Relaxed surfaces of YGe2 (Cmmm)

Miller indices refer to the conventional cell with roughly a = 4.0 Å, b = 31.3 Å, c = 3.9 Å. A slab's termination, or an adsorbate's site, needn't be the most stable one. Unless it was free, the lattice is the bulk crystal's, which may come from another functional.

A (131) slab (64 Ge and 32 Y atoms), relaxed in PBEsol with the first 40 atoms held:
96
Lattice="11.338 0 0 1.254 15.9783 0 0 0 26.2217" pbc="T T F"
Ge 4.415 6.959 11.246
Ge 10.084 6.959 11.246
Y 2.943 11.982 11.163
Y 8.612 11.982 11.163
Ge 5.887 2.853 11.583
Ge 11.556 2.853 11.583
Y 1.581 8.163 11.578
Y 7.249 8.163 11.578
Y 3.052 4.049 11.913
Y 8.721 4.049 11.913
Ge 4.415 9.36 11.909
Ge 10.084 9.36 11.909
Ge 5.887 5.254 12.245
Ge 11.556 5.254 12.245
Y 1.689 0.23 12.329
Y 7.358 0.23 12.329
Ge 4.524 0.909 12.516
Ge 10.193 0.909 12.516
Ge 1.581 13.719 13.111
Ge 4.415 13.719 13.111
Ge 7.249 13.719 13.111
Ge 10.084 13.719 13.111
Ge 3.052 10.55 13.706
Ge 8.721 10.55 13.706
Y 5.887 11.229 13.893
Y 11.556 11.229 13.893
Ge 1.689 6.206 13.977
Ge 7.358 6.206 13.977
Ge 3.161 2.099 14.313
Ge 8.83 2.099 14.313
Y 4.524 7.41 14.309
Y 10.193 7.41 14.309
Y 0.327 3.296 14.643
Y 5.996 3.296 14.643
Ge 1.689 8.607 14.639
Ge 7.358 8.607 14.639
Ge 3.161 4.501 14.976
Ge 8.83 4.501 14.976
Y 5.887 15.456 15.059
Y 11.556 15.456 15.059
Ge 3.041 11.676 8.161
Ge 8.71 11.676 8.161
Ge 1.318 7.575 8.272
Ge 6.987 7.575 8.272
Y 5.805 12.509 8.539
Y 11.473 12.509 8.539
Ge 3.222 3.768 8.634
Ge 8.891 3.768 8.634
Ge 2.935 15.746 8.813
Ge 8.603 15.746 8.813
Ge 1.513 9.935 8.939
Ge 7.182 9.935 8.939
Y 4.338 8.929 8.978
Y 10.007 8.929 8.978
Ge 3.11 6.154 9.191
Ge 8.779 6.154 9.191
Y 5.917 4.965 9.334
Y 11.586 4.965 9.334
Ge 1.524 2.207 9.53
Ge 7.193 2.207 9.53
Y 4.398 1.153 9.658
Y 10.067 1.153 9.658
Ge 4.488 14.417 10.407
Ge 10.157 14.417 10.407
Ge 1.377 14.47 10.419
Ge 7.046 14.47 10.419
Ge 5.882 11.035 10.934
Ge 11.551 11.035 10.934
Ge 1.694 0.424 15.288
Ge 7.363 0.424 15.288
Ge 1.784 12.968 15.803
Ge 4.342 13.021 15.815
Ge 7.453 12.968 15.803
Ge 10.011 13.021 15.815
Y 3.178 10.306 16.563
Y 8.847 10.306 16.563
Ge 6.053 9.252 16.692
Ge 11.721 9.252 16.692
Y 1.66 6.494 16.888
Y 7.328 6.494 16.888
Ge 4.466 5.305 17.031
Ge 10.135 5.305 17.031
Y 3.238 2.53 17.244
Y 8.907 2.53 17.244
Ge 0.394 1.525 17.283
Ge 6.063 1.525 17.283
Ge 5.896 11.691 17.41
Ge 11.565 11.691 17.41
Ge 4.354 7.692 17.587
Ge 10.023 7.692 17.587
Y 3.026 14.928 17.683
Y 8.695 14.928 17.683
Ge 0.589 3.885 17.95
Ge 6.258 3.885 17.95
Ge 5.789 15.761 18.061
Ge 11.458 15.761 18.061
